Relaxed crystal structures

CsCuVF6 (C2/c), relaxed in r2SCAN+U:
{"group": "C2/c", "cell": {"a": 10.495, "b": 10.51, "c": 7.07, "beta": 133.91}, "sites": [["Cs", "4e", 0, 0.6291, 0.25], ["Cu", "4a", 0, 0, 0], ["V", "4d", 0.25, 0.25, 0.5], ["F", "4e", 0, 0.9328, 0.25], ["F", "4e", 0, 0.3106, 0.25], ["F", "8f", 0.791, 0.1377, 0.8378], ["F", "8f", 0.1979, 0.1185, 0.2664]]}

CsSnVF6 (Imma), relaxed in r2SCAN+U:
{"group": "Imma", "cell": {"a": 7.689, "b": 7.98, "c": 10.444}, "sites": [["Cs", "4e", 0, 0.25, 0.5981], ["Sn", "4a", 0, 0, 0], ["V", "4c", 0.25, 0.25, 0.25], ["F", "4e", 0, 0.25, 0.8881], ["F", "4e", 0, 0.25, 0.2013], ["F", "16j", 0.2738, 0.0806, 0.1212]]}

VClF2 (P42/mnm), relaxed in r2SCAN+U:
{"group": "P4_2/mnm", "cell": {"a": 4.85, "c": 10.213}, "sites": [["V", "4e", 0, 0, 0.3264], ["Cl", "4f", 0.2695, 0.2695, 0], ["F", "8j", 0.2775, 0.2775, 0.3003]]}

FeVCl2F4 (P42nm), relaxed in r2SCAN+U:
{"group": "P4_2nm", "cell": {"a": 4.869, "c": 10.163}, "sites": [["Fe", "2a", 0, 0, 0.323], ["V", "2a", 0, 0, 0.6753], ["Cl", "4c", 0.273, 0.273, 0.0002], ["F", "4c", 0.2804, 0.2804, 0.3012], ["F", "4c", 0.2773, 0.2773, 0.7001]]}
